Relaxed structures: Nb3Mn on amorphous SiO2

The learned potential PET-MAD made the oxide and the electrode by melting and quenching. DFT then relaxed the atoms toward forces of 0.1 eV/Å.

A periodic stack of oxide and electrode (Mn19Nb55O68Si34), relaxed in r2SCAN:
176
Lattice="10.5 0 0 0 10.5 0 0 0 25.7762" pbc="T T T"
O 3.519 8.311 0.041
Si 1.931 8.063 0.303
O 6.162 8.375 0.343
O 8.651 9.368 0.274
O 1.47 6.529 0.617
Si 4.767 9.198 0.554
O 8.094 3.876 0.726
Si 2.638 3.219 0.849
Si 7.558 8.551 1.144
O 6.115 2.105 1.234
O 1.481 9.102 1.456
O 8.265 7.125 1.599
O 1.719 2.206 1.714
Si 7.482 2.795 1.776
O 3.43 4.189 1.89
O 8.564 1.633 2.13
O 4.549 9.421 2.153
O 7.095 9.118 2.618
Si 1.225 9.609 2.966
O 10.175 10.137 3.015
O 7.093 3.549 3.175
Si 8.445 6.825 3.161
Si 1.598 1.939 3.307
Si 5.633 9.412 3.349
Si 9.379 1.016 3.394
O 2.092 0.391 3.49
Si 3.327 4.335 3.493
O 9.43 5.575 3.702
O 0.064 2.055 3.817
O 2.643 5.784 3.756
O 1.698 8.347 3.888
O 5.839 0.359 4.005
O 7.051 6.606 3.99
O 2.465 3.078 4.069
O 9.325 7.885 4.108
O 4.772 4.271 4.198
Si 6.228 3.668 4.529
O 5.092 8.459 4.529
O 8.363 0.838 4.638
Si 2.199 7.034 4.656
Si 9.825 6.575 4.966
Si 6.828 0.842 5.187
O 6.244 2.337 5.43
O 0.837 6.543 5.508
Si 7.074 6.225 5.578
O 6.878 4.635 5.673
O 3.261 7.268 5.843
O 8.654 6.436 6.143
Si 4.689 8.177 6.146
O 5.914 6.956 6.418
O 6.745 0.038 6.57
Nb 1.728 6.462 7.811
Nb 0.262 1.43 8.007
Nb 0.274 9.329 8.143
Nb 6.58 3.599 8.251
Nb 9.327 5.89 8.305
Nb 5.353 9.775 8.271
Nb 7.545 0.863 8.359
Nb 2.88 0.999 8.463
Nb 3.845 3.776 8.472
Nb 5.38 6.24 8.683
Nb 1.242 4.261 8.944
Nb 3.055 8.39 8.896
Nb 9.17 3.186 9.035
Nb 7.792 8.432 9.328
Mn 5.308 1.814 9.55
Nb 0.193 7.507 10.097
Mn 1.32 10.118 10.054
Nb 7.693 5.661 10.247
Nb 9.252 0.126 10.421
Mn 3.418 2.873 10.601
Nb 2.772 6.024 10.569
Nb 0.946 1.947 10.706
Nb 5.274 7.68 10.808
Nb 3.679 10.366 10.84
Nb 6.516 10.399 10.914
Nb 7.58 2.73 11.045
Nb 5.162 4.501 11.063
Nb 10.182 4.798 11.209
Mn 2.478 8.333 11.822
Nb 8.266 8.143 12.112
Nb 5.028 1.906 12.32
Nb 0.337 9.71 12.403
Nb 2.143 4.027 12.5
Mn 3.629 6.517 12.9
Mn 8.676 5.086 13.002
Nb 0.69 6.821 13.009
Nb 6.321 6.24 13.123
Nb 2.445 1.142 13.177
Nb 5.082 9.15 13.228
Nb 7.962 0.435 13.317
Nb 9.935 2.417 13.289
Nb 7.01 3.334 13.756
Mn 0.105 4.514 14.13
Nb 4.342 4.085 14.237
Nb 2.54 8.71 14.405
Mn 9.347 8.684 14.372
Mn 8.975 6.51 14.647
Mn 2.246 5.943 14.741
Nb 5.396 1.1 14.856
Nb 0.313 0.391 14.999
Nb 7.036 8.671 15.146
Nb 2.028 3.181 15.321
Nb 4.655 6.74 15.344
Mn 8.76 3.925 15.435
Mn 7.073 5.781 15.44
Mn 8.017 1.592 15.512
Mn 3.062 0.546 15.562
Mn 0.525 8.029 15.654
Nb 0.427 5.601 16.343
Nb 5.872 3.834 16.451
Nb 4.592 9.264 16.613
Nb 10.375 2.674 16.658
Mn 2.751 7.313 16.744
Mn 8.692 7.689 16.838
Nb 9.117 10.229 16.863
Mn 6.419 0.857 16.966
Nb 3.827 1.875 17.244
Nb 1.763 10.077 17.246
Nb 3.225 5.017 17.258
Nb 8.4 5.265 17.427
Nb 6.026 7.038 17.887
Mn 6.974 9.124 17.906
Nb 7.866 2.463 17.983
Nb 0.229 7.882 18.052
O 2.655 0.828 18.735
Si 5.382 9.738 19.404
O 7.301 2.698 19.847
O 5.518 6.719 19.765
O 9.786 8.461 19.886
Si 8.033 9.115 19.912
O 3.971 4.741 20.158
O 5.863 0.523 20.315
Si 2.25 1.137 20.276
O 2.323 2.75 20.417
O 0.861 0.349 20.535
O 4.223 9.101 20.487
O 8.788 10.406 20.756
Si 6.372 1.936 20.905
Si 4.827 5.925 20.938
Si 10.248 9.724 20.871
Si 3.601 3.476 21.122
O 7.215 8.47 21.226
O 5.002 2.711 21.281
O 3.294 0.741 21.437
Si 3.879 9.816 21.942
O 3.646 6.541 21.951
O 5.938 5.373 22.057
O 0.262 8.875 22.149
O 7.231 1.706 22.268
O 3.126 4.03 22.567
Si 6.663 8.845 22.698
O 5.309 9.8 22.738
O 2.628 9.465 22.989
Si 3.235 5.526 23.188
O 6.14 7.536 23.451
Si 1.059 9.327 23.475
O 7.938 9.398 23.526
Si 5.982 5.956 23.602
Si 7.443 2.149 23.782
O 8.405 3.45 23.877
O 1.804 5.848 23.873
O 10.42 10.37 24.133
O 4.503 5.6 24.232
O 5.963 2.361 24.429
O 7.183 5.523 24.613
Si 8.859 10.151 24.609
O 1.137 8.317 24.711
O 8.193 1.104 24.768
Si 8.426 4.565 25.047
O 9.89 5.305 25.098
Si 1.016 5.44 25.245
O 4.936 0.148 25.631
Si 5.198 1.751 25.712
O 1.62 4.011 25.678
O 3.741 2.436 25.771

A periodic stack of oxide and electrode (Mn19Nb55O68Si34), relaxed in r2SCAN:
176
Lattice="10.5 0 0 0 10.5 0 0 0 26.8626" pbc="T T T"
O 3.72 0.374 0.016
O 1.369 6.157 0.097
O 2.737 3.907 0.535
O 5.324 8.954 0.882
Si 6.726 8.187 1.033
O 10.069 7.907 1.112
Si 4.277 10.101 1.302
Si 0.517 6.622 1.401
O 7.867 9.246 1.444
O 1.667 1.725 1.85
O 10.125 5.327 1.845
Si 2.497 3.147 1.967
O 3.018 9.297 1.954
O 10.07 10.465 2.022
Si 9.34 9.018 2.055
O 6.58 7.028 2.189
O 5.024 0.665 2.265
O 1.49 7.175 2.595
Si 0.319 1.258 2.662
O 9.943 2.657 2.758
O 3.855 2.875 2.777
O 1.611 4.107 2.924
O 4.036 6.97 2.854
Si 2.805 8.031 2.943
Si 10.495 4.194 2.962
Si 5.515 7.332 3.368
Si 4.665 1.664 3.489
O 9.151 8.352 3.544
O 5.633 8.945 3.776
O 0.708 0.701 4.143
O 5.884 2.36 4.283
O 10.04 4.823 4.357
O 2.791 8.677 4.435
O 3.789 0.765 4.536
O 7.488 4.431 4.949
O 5.789 6.915 4.949
Si 8.969 8.272 5.149
Si 3.337 9.929 5.317
Si 5.949 8.532 5.356
Si 6.727 3.066 5.491
Si 8.915 4.998 5.488
Si 0.518 0.119 5.644
O 8.914 6.693 5.745
O 7.514 8.869 5.652
O 10.155 9.212 5.742
O 7.867 1.983 5.927
O 4.718 9.359 6.159
O 2.036 10.319 6.225
O 10.271 1.236 6.51
O 9.389 3.967 6.693
O 5.854 3.452 6.805
Si 9.026 2.162 7.127
Nb 7.949 6.903 8.042
Nb 5.864 2.12 8.53
Nb 5.81 5.028 8.519
Nb 5.211 9.577 8.516
Nb 8.672 4.468 8.715
Mn 3.027 2.115 9.087
Nb 1.411 4.328 9.07
Nb 9.486 10.057 9.065
Mn 5.601 7.379 9.326
Mn 8.67 2.038 9.355
Mn 7.533 8.728 9.413
Nb 3.25 6.744 9.487
Mn 0.268 2.118 9.595
Nb 1.787 10.238 9.606
Nb 10.31 6.911 9.818
Nb 4.029 3.923 10.257
Mn 3.594 9.014 10.271
Nb 7.195 0.425 10.572
Nb 4.341 0.941 10.645
Nb 6.799 3.296 10.841
Nb 7.545 6.13 10.901
Nb 9.944 4.012 11.131
Mn 1.098 8.519 11.316
Nb 1.83 2.377 11.369
Mn 4.927 5.919 11.416
Nb 8.75 8.671 11.535
Nb 2.006 5.502 11.63
Nb 5.596 8.668 11.648
Nb 10.291 0.474 11.731
Mn 3.559 7.549 12.181
Nb 10.06 6.517 12.577
Nb 2.579 10.137 12.742
Nb 8.528 2.288 13.065
Nb 6.065 4.321 13.07
Nb 5.388 1.368 13.17
Mn 8.52 4.591 13.302
Nb 3.324 3.302 13.376
Mn 0.646 4.283 13.447
Nb 7.509 10.179 13.466
Nb 7.39 7.246 13.652
Nb 10.195 9.095 14.029
Nb 1.909 7.273 14.063
Nb 1.001 1.77 14.23
Nb 4.505 6.171 14.311
Nb 4.568 9.042 14.42
Mn 9.855 6.1 15.022
Mn 9.46 0.838 15.054
Nb 6.861 2.455 15.319
Mn 4.717 3.776 15.377
Nb 3.864 1.315 15.579
Nb 9.544 3.513 15.616
Nb 7.157 5.439 15.624
Nb 1.94 4.786 15.715
Nb 1.916 9.79 15.676
Nb 6.742 10.312 15.942
Nb 8.481 8.007 16.221
Mn 3.353 7.349 16.258
Mn 0.626 7.423 16.339
Mn 5.928 7.713 16.31
Nb 1.113 2.124 16.978
Mn 4.842 5.766 16.999
Nb 10.044 10.113 17.231
Nb 9.728 5.447 17.443
Nb 4.39 9.305 17.401
Nb 8.315 1.644 17.616
Nb 3.845 3.465 17.705
Nb 6.867 3.971 17.802
Mn 1.75 8.508 17.878
Nb 2.433 6.22 18.114
Nb 2.578 0.618 18.225
Nb 5.555 1.273 18.178
Nb 6.961 6.589 18.422
Nb 10 7.809 18.724
Nb 7.191 9.319 18.697
O 0.4 3.239 19.879
Si 4.142 2.414 20.162
O 5.149 1.078 20.493
O 2.645 1.662 20.568
O 6.584 9.427 20.604
O 6.37 5.319 20.712
O 0.258 0.62 20.84
Si 1.092 2.024 20.816
O 10.424 8.19 20.963
Si 10.486 4.07 21.263
O 8.87 3.99 21.412
O 4.549 3.374 21.461
Si 5.603 10.34 21.482
O 0.439 5.605 21.618
Si 7.715 5.082 21.69
Si 0.221 9.726 21.655
O 8.485 6.5 21.83
Si 5.361 4.657 21.944
Si 10.051 6.915 21.984
O 4.293 9.521 22.046
O 0.866 2.997 22.149
O 1.648 9.57 22.375
O 9.423 9.79 22.638
O 4.308 5.569 22.736
O 6.357 0.461 22.798
O 6.731 4.49 22.871
Si 3.066 9.192 23.05
O 10.23 7.514 23.497
O 2.988 7.632 23.493
Si 9.227 8.765 23.894
Si 3.921 6.434 24.049
O 7.77 8.08 24.008
O 10.316 1.686 24.087
Si 6.308 0.577 24.408
O 3.217 10.032 24.413
O 5.298 7.09 24.61
O 4.993 1.446 24.854
O 7.743 1.154 24.965
Si 6.509 8.065 25.026
O 6.045 9.615 25.083
Si 9.339 0.877 25.158
O 2.295 1.795 25.247
O 3.154 5.507 25.169
O 9.538 9.737 25.166
Si 3.565 0.798 25.34
Si 0.766 2.319 25.3
O 0.946 3.932 25.495
Si 2.076 4.876 26.236
O 10.195 1.604 26.397
O 7.05 7.539 26.46

A periodic stack of oxide and electrode (Mn19Nb55O68Si34), relaxed in r2SCAN:
176
Lattice="10.5 0 0 0 10.5 0 0 0 27.2809" pbc="T T T"
Si 2.917 5.726 0.115
O 0.725 2.264 0.629
O 1.352 5.822 0.58
Si 0.344 7.099 0.665
Si 1.606 9.77 0.764
O 6.386 9.005 1.109
O 3.794 4.9 1.234
O 1.248 8.296 1.272
Si 3.922 3.271 1.378
O 9.558 6.941 1.646
O 1.815 0.301 1.991
Si 1.368 1.861 2.069
O 5.259 2.688 2.096
O 2.669 2.785 2.29
O 7.022 0.658 2.497
Si 6.738 9.546 2.585
Si 9.212 7.524 3.115
O 8.108 8.745 3.081
Si 6.192 1.899 3.165
O 0.269 2.08 3.244
O 5.372 9.373 3.523
O 7.17 3.001 3.849
O 0.201 7.743 3.809
O 8.55 6.334 3.996
O 5.425 1.212 4.419
O 3.028 0.588 4.521
O 10.317 4.343 4.522
Si 4.529 10.357 4.572
Si 0.015 2.733 4.697
Si 9.292 5.45 5.117
O 2.28 6.114 5.094
Si 1.075 7.245 5.102
O 9.112 2.267 5.438
Si 7.674 3.074 5.383
O 1.301 2.38 5.608
O 1.746 8.564 5.689
O 8.04 4.637 5.808
Si 2.571 1.41 5.88
O 4.475 4.462 5.876
O 4.291 9.48 5.942
O 10.29 6.508 5.952
Si 3.306 5.546 6.268
O 6.523 2.617 6.433
O 3.84 2.117 6.554
Si 2.816 9.203 6.81
O 2.12 0.258 6.974
Si 4.939 3.27 7.045
O 4.043 6.738 7.127
O 2.465 4.837 7.48
Nb 9.822 6.613 8.188
Nb 7.3 5.091 8.344
Nb 5.608 8.017 8.251
Nb 6.892 1.644 8.637
Nb 9.516 3.503 8.666
Nb 4.081 5.416 8.972
Nb 2.72 7.844 9.006
Nb 1.233 4.91 9.122
Nb 1.261 10.085 9.205
Nb 4.098 0.124 9.344
Mn 5.364 3.476 9.361
Nb 7.935 7.928 9.749
Mn 6.337 10.023 9.755
Nb 9.009 0.208 9.915
Mn 8.919 5.439 10.002
Nb 0.409 2.003 10.337
Mn 4.97 8.073 10.415
Nb 0.349 7.466 10.556
Nb 7.611 3.157 10.729
Nb 6.215 5.986 10.802
Mn 5.115 1.754 10.884
Nb 2.852 3.13 10.966
Mn 2.498 0.551 11.282
Mn 2.631 8.739 11.307
Nb 2.819 6.044 11.41
Mn 7.377 0.693 11.669
Mn 4.871 4.154 11.763
Nb 0.054 4.573 11.856
Nb 4.832 10.15 12.071
Nb 10.36 9.796 12.19
Mn 9.172 1.926 12.267
Mn 9.268 6.815 12.345
Nb 7.589 8.75 12.386
Nb 7.758 4.875 12.804
Nb 4.874 7.437 12.89
Nb 1.052 1.736 13.03
Mn 1.183 7.079 13.019
Nb 6.49 2.337 13.35
Nb 3.689 1.805 13.526
Nb 2.198 4.359 13.826
Nb 2.536 9.263 13.784
Mn 8.8 0.471 14.041
Nb 4.936 4.966 14.167
Nb 9.502 3.011 14.507
Nb 5.997 10.083 14.483
Nb 9.809 5.695 14.699
Nb 7.101 7.142 14.681
Nb 10.17 8.249 14.862
Mn 1.948 6.58 15.02
Nb 0.744 0.107 15.329
Mn 7.229 4.361 15.396
Nb 4.27 7.693 15.539
Mn 8.366 9.75 15.806
Nb 4.796 2.812 15.899
Nb 1.938 2.365 15.999
Nb 7.306 1.776 16.151
Nb 3.805 0.144 16.421
Mn 0.694 4.363 16.4
Mn 6.259 9.056 16.726
Nb 3.033 4.985 16.82
Nb 2.008 8.503 16.85
Nb 5.813 5.878 16.856
Nb 8.256 7.26 17.042
Nb 9.829 1.382 17.067
Nb 8.771 4.147 17.284
Nb 0.413 6.424 17.348
Mn 7.951 10.116 17.892
Nb 10.204 9.227 18.039
Nb 6.102 3.559 18.079
Nb 4.62 8.535 18.132
Nb 5.573 0.871 18.409
Nb 1.726 0.558 18.46
Nb 3.47 2.513 18.544
Nb 0.772 3.225 18.701
Si 8.063 1.891 18.879
O 5.195 2.638 19.951
O 0.723 9.708 19.954
O 10.378 3.371 20.44
O 7.764 2.173 20.544
Si 6.247 2.13 21.099
O 5.776 0.568 21.343
O 0.543 7.504 21.461
Si 0.583 9.144 21.47
O 1.444 4.982 21.771
Si 0.262 3.833 21.895
O 9.695 9.699 22.124
Si 1.373 6.467 22.406
O 1.861 9.525 22.448
O 6.155 2.934 22.507
O 2.846 7.111 22.636
O 4.503 9.178 22.725
Si 5.699 10.248 22.749
O 0.792 2.594 22.83
O 9.553 4.537 22.764
O 7.119 9.491 22.952
Si 3.04 8.641 23.156
Si 8.689 9.59 23.378
O 5.407 0.872 23.903
O 0.63 6.309 23.852
Si 5.947 2.419 24.029
Si 10.015 5.167 24.196
O 9.101 8.298 24.243
O 8.829 0.376 24.344
Si 1.07 2.694 24.417
O 2.655 2.784 24.643
O 2.926 8.614 24.776
O 7.292 2.348 24.914
O 5.045 3.447 24.866
O 0.246 3.969 25.021
O 8.824 5.844 25.053
O 0.674 1.422 25.307
Si 8.02 1.071 25.558
Si 8.938 7.39 25.556
Si 3.666 3.448 25.685
O 3.102 4.924 26.006
O 5.197 8.789 26.038
Si 3.62 8.573 26.233
O 7.075 10.494 26.295
O 7.641 7.873 26.386
O 10.261 7.465 26.491
O 8.991 1.64 26.709
Si 0.053 1.311 26.783
Si 6.596 9.04 26.786
O 3.843 2.69 27.13
O 3.453 7.207 27.087
O 2.945 9.741 27.138
O 0.303 10.276 27.223

A periodic stack of oxide and electrode (Mn19Nb55O68Si34), relaxed in r2SCAN:
176
Lattice="10.5 0 0 0 10.5 0 0 0 26.3012" pbc="T T T"
Si 1.887 2.122 0.227
Si 7.747 3.869 0.295
O 6.505 4.896 0.372
O 3.861 8.559 0.357
O 0.476 2.606 0.877
Si 5.027 5.221 0.94
O 9.049 4.467 1.039
O 7.339 2.519 1.075
O 8.614 8.939 1.179
O 2.993 2.081 1.391
O 1.036 5.077 1.557
Si 10.427 3.91 1.657
O 4.959 6.613 1.768
Si 3.852 7.796 1.803
O 4.579 4.05 1.949
O 2.395 7.203 2.149
Si 4.095 2.599 2.449
O 10.26 7.251 2.381
O 5.364 1.575 2.457
Si 1.095 6.364 2.543
Si 9.501 8.671 2.5
Si 6.894 2.115 2.563
O 0.141 9.835 2.663
O 4.172 8.845 2.97
O 8.018 1.089 3.137
O 10.215 3.614 3.254
O 6.796 3.353 3.649
O 8.541 8.756 3.791
O 3.522 2.759 3.968
O 1.109 5.715 4.049
O 1.802 0.916 4.123
Si 0.709 10.232 4.128
Si 4.691 8.893 4.488
Si 0.316 4.386 4.561
O 6.102 8.139 4.599
Si 8.51 0.934 4.693
O 8.149 6.457 4.83
O 1.331 8.893 4.77
O 4.797 10.473 4.861
O 9.964 0.344 4.972
Si 2.42 2.14 4.981
Si 7.678 8.004 4.952
Si 7.001 3.16 5.252
O 1.329 3.342 5.318
O 7.346 0.088 5.41
O 8.424 2.393 5.399
O 3.698 8.219 5.603
O 9.748 4.711 5.715
Si 5.883 0.555 5.907
O 5.847 2.19 5.902
O 7.042 4.55 6.065
Si 8.444 5.604 6.206
Si 2.075 8.357 6.17
O 2.754 1.714 6.527
O 7.968 8.379 6.495
O 5.625 10.344 7.316
Nb 1.272 3.171 7.812
Nb 1.914 0.064 7.856
Nb 4.066 8.994 7.944
Nb 6.353 5.302 8.103
Nb 0.88 7.329 8.135
Nb 8.068 7.464 8.245
Nb 3.595 2.519 8.662
Nb 3.037 5.998 8.843
Nb 9.409 4.719 8.861
Nb 9.857 9.548 9.182
Nb 6.481 10.409 9.256
Nb 7.173 2.968 9.439
Nb 9.831 1.885 9.541
Nb 5.285 7.642 9.823
Mn 3.746 0.098 9.889
Mn 1.542 1.131 9.939
Nb 1.346 4.159 10.223
Nb 2.134 8.722 10.332
Nb 4.872 4.645 10.461
Mn 5.206 1.485 10.568
Nb 7.499 5.794 10.553
Nb 10.424 6.825 10.585
Nb 7.856 8.63 11.112
Mn 0.016 10.091 11.257
Nb 7.757 0.93 11.604
Nb 3.228 2.792 11.569
Nb 9.138 3.915 11.669
Nb 3.189 6.654 11.78
Mn 6.421 3.217 11.873
Nb 5.056 9.52 11.918
Nb 0.28 1.983 12.301
Nb 2.548 0.215 12.411
Mn 5.973 6.882 12.409
Nb 1.073 4.883 13.031
Nb 8.754 6.673 12.979
Mn 9.239 9.805 13.003
Mn 6.905 4.872 13.05
Nb 0.689 8.007 13.084
Nb 5.289 1.562 13.444
Nb 4.255 4.852 13.472
Mn 2.96 8.603 13.464
Nb 6.899 9.306 13.926
Nb 8.205 2.001 13.974
Mn 4.785 7.636 14.154
Nb 2.631 2.451 14.282
Nb 0.501 0.262 14.524
Mn 2.601 6.442 14.644
Mn 6.016 3.614 14.695
Mn 0.258 3.154 14.758
Nb 8.814 4.605 15.066
Mn 0.315 6.023 15.164
Nb 6.614 6.363 15.163
Nb 3.803 10.269 15.267
Nb 9.232 7.997 15.35
Mn 1.479 8.411 15.636
Mn 2.156 4.568 15.706
Mn 8.612 10.41 15.696
Mn 4.414 5.147 15.989
Nb 6.548 0.921 16.199
Nb 3.791 7.799 16.506
Nb 9.461 1.853 16.646
Nb 4.319 2.75 16.807
Nb 7.038 3.655 16.821
Nb 6.43 8.56 16.757
Mn 0.33 9.859 16.811
Nb 1.881 1.742 16.855
Nb 0.17 4.237 17.289
Nb 0.876 6.965 17.284
Nb 8.413 6.297 17.456
Nb 4.472 0.233 17.842
Nb 8.702 9.278 17.813
Nb 5.268 5.855 17.937
Nb 2.13 9.613 18.107
Nb 2.701 4.901 18.319
O 7.062 4.872 18.731
Si 4.249 2.612 19.348
Si 6.891 4.095 20.182
O 8.12 3.029 20.283
O 5.457 3.353 20.296
O 2.262 4.673 20.259
O 3.003 2.216 20.411
O 0.264 3.005 20.445
Si 1.841 3.255 20.899
Si 9.386 2.507 21.143
O 9.507 0.881 21.234
O 6.987 5.283 21.303
O 0.498 9.1 21.271
O 9.025 7 21.352
Si 10.094 7.964 22.091
Si 7.822 6.298 22.237
Si 10.258 10.321 22.174
O 1.725 2.995 22.505
O 9.09 3 22.648
O 6.962 7.503 22.913
O 9.277 9.191 22.86
O 0.424 7.078 23.157
O 0.623 0.507 23.371
O 8.5 5.463 23.436
O 2.69 4.972 23.697
Si 1.672 3.743 23.917
Si 9.106 4.034 23.878
O 5.219 9.279 24.193
O 0.153 4.179 24.307
O 3.564 7.299 24.305
Si 6.588 8.331 24.256
Si 0.641 7.474 24.728
O 1.405 8.901 24.728
Si 2.971 5.947 24.929
Si 0.811 10.385 24.885
O 7.683 9.225 24.983
O 8.173 3.499 25.081
O 2.259 3.026 25.242
Si 4.516 8.209 25.222
O 5.921 7.346 25.395
O 1.519 6.387 25.519
O 9.73 7.661 25.488
O 9.886 10.328 25.634
O 1.798 0.66 25.869
Si 8.963 9.035 25.913
O 3.926 5.316 26.054

A periodic stack of oxide and electrode (Mn19Nb55O68Si34), relaxed in r2SCAN:
176
Lattice="10.5 0 0 0 10.5 0 0 0 27.0002" pbc="T T T"
Si 0.729 6.257 0.259
O 1.402 1.935 0.35
Si 0.445 3.266 0.447
O 0.917 4.751 0.843
O 4.734 8.077 0.78
O 7.359 9.851 0.86
O 0.913 9.898 1.035
Si 5.629 5.228 1.355
O 0.368 7.338 1.423
O 6.862 6.349 1.537
O 9.804 2.934 1.576
O 4.197 5.834 1.839
Si 4.062 7.457 2.094
Si 1.1 8.648 2.072
O 2.612 8.12 2.309
O 6.33 4.262 2.51
Si 7.622 10.075 2.452
O 9.136 0.132 2.624
O 8.983 5.131 2.766
Si 7.422 5.472 2.819
Si 9.769 3.742 2.976
O 6.669 0.675 3.175
O 7.4 8.723 3.347
O 4.932 7.826 3.398
O 0.81 3.942 3.466
O 0.523 9.2 3.511
O 0.976 1.301 3.563
Si 10.306 0.162 3.744
Si 6.364 7.741 4.132
O 9.022 2.923 4.151
O 7.08 6.278 4.168
Si 1.386 2.7 4.334
Si 6.217 0.945 4.705
O 4.61 1.072 4.692
O 2.92 2.943 4.671
O 9.568 0.594 5.184
O 6.808 2.317 5.35
Si 9.483 2.234 5.56
Si 3.744 1.986 5.691
O 0.572 2.657 5.746
O 6 7.866 5.723
O 6.566 10.22 5.738
O 2.838 1.196 6.736
O 4.694 2.923 6.699
Si 5.388 9.189 6.748
Si 6.416 2.839 6.908
O 8.958 2.826 6.951
Nb 6.857 6.933 7.484
Nb 7.777 10.065 7.644
O 6.812 1.469 7.744
Nb 9.461 6.422 8.042
Nb 3.478 10.205 8.19
Nb 0.204 3.175 8.279
Nb 5.179 5.013 8.291
Nb 0.048 9.202 8.319
Nb 7.949 4.178 8.584
Nb 3.501 2.269 8.705
Mn 6.305 9.069 9.003
Nb 4.396 7.733 9.18
Nb 1.821 6.744 9.367
Mn 8.678 8.178 9.412
Mn 9.242 0.406 9.723
Nb 7.196 1.439 9.79
Mn 1.964 9.146 9.751
Nb 2.149 4.002 10.04
Nb 1.32 1.081 10.183
Mn 9.781 2.758 10.195
Nb 6.954 6.42 10.274
Nb 5.553 3.434 10.416
Nb 9.961 5.603 10.547
Nb 4.436 0.092 10.755
Nb 10.333 8.706 11.122
Nb 4.273 5.65 11.159
Nb 7.308 9.57 11.638
Mn 5.552 8.026 11.747
Nb 2.846 8.158 11.724
Nb 8.033 4.012 11.822
Nb 9.233 0.967 12.103
Nb 3.407 2.437 12.081
Mn 8.377 7.213 12.171
Nb 1.639 5.504 12.352
Nb 6.326 1.832 12.64
Nb 0.53 3.059 12.569
Nb 1.605 0.077 12.652
Mn 6.575 5.781 13.005
Mn 5.299 4.209 13.222
Mn 0.656 7.449 13.283
Nb 4.584 10.135 13.561
Nb 4.185 6.874 13.672
Nb 9.332 5.729 13.825
Mn 8.966 2.709 13.867
Mn 3.1 4.247 13.943
Nb 9.451 9.017 13.959
Nb 6.787 8.104 14.195
Nb 7.45 0.584 14.692
Nb 1.985 9.005 14.707
Nb 2.365 1.938 14.847
Nb 10.376 1.004 14.962
Nb 7.274 3.787 15.12
Nb 4.874 2.348 15.156
Nb 1.994 6.08 15.23
Mn 4.797 5.243 15.473
Nb 0.177 3.935 15.613
Mn 4.262 7.917 15.809
Nb 9.887 7.229 16.101
Mn 5.821 9.801 16.131
Nb 6.373 6.772 16.513
Nb 3.35 0.054 16.634
Mn 2.929 4.025 16.595
Nb 8.032 9.457 16.713
Nb 9.099 2.17 17.043
Mn 1.981 7.988 16.99
Nb 0.43 9.813 17.071
Nb 6.283 1.427 17.343
Mn 3.838 2.272 17.499
Nb 5.685 4.275 17.645
Nb 8.566 4.905 17.55
Nb 1.446 2.169 17.771
Nb 3.51 6.158 17.833
Mn 4.492 8.719 17.806
Nb 0.753 5.558 17.892
Nb 2.545 8.867 19.004
O 7.154 4.803 19.245
Si 9.921 3.445 19.309
O 1.983 6.596 19.555
O 0.858 2.643 19.976
O 9.041 3.691 20.73
Si 7.731 4.673 20.769
Si 1.761 6.717 21.151
O 2.036 0.568 21.298
Si 1.017 1.875 21.407
O 8.175 6.137 21.379
O 2.269 8.335 21.374
O 9.125 8.684 21.444
O 10.073 1.083 21.639
O 6.596 4.024 21.749
O 0.247 6.618 21.668
O 2.623 5.52 21.822
Si 9.25 7.148 22.044
Si 1.932 9.725 22.22
Si 9.555 10.101 22.178
O 1.636 3.029 22.459
O 4.198 3.564 22.803
Si 2.719 4.245 22.846
O 0.45 9.6 22.884
Si 5.814 3.398 23.013
O 8.186 10.411 22.975
O 6.283 1.834 23.263
O 2.923 9.946 23.465
O 9.087 7.116 23.675
Si 7.546 1.047 23.919
O 8.753 2.101 24.229
O 2.509 5.057 24.294
O 6.197 4.191 24.36
O 1.974 7.799 24.484
Si 2.377 9.359 24.877
Si 2.726 6.465 25.097
O 4.294 6.875 25.301
Si 8.869 6.98 25.283
O 7.252 0.35 25.367
O 1.258 10.337 25.525
O 7.702 5.892 25.607
O 6.152 8.62 25.744
Si 9.057 2.389 25.786
Si 6.874 4.505 25.776
O 8.635 8.486 25.893
O 3.603 9.352 25.908
O 10.299 3.408 25.963
O 10.173 6.395 26.052
Si 4.694 8.193 26.185
O 7.756 3.232 26.318
Si 7.402 9.489 26.265
O 9.627 1.005 26.536
O 2.2 6.477 26.63
Si 0.679 0.52 26.884
O 5.655 4.67 26.855
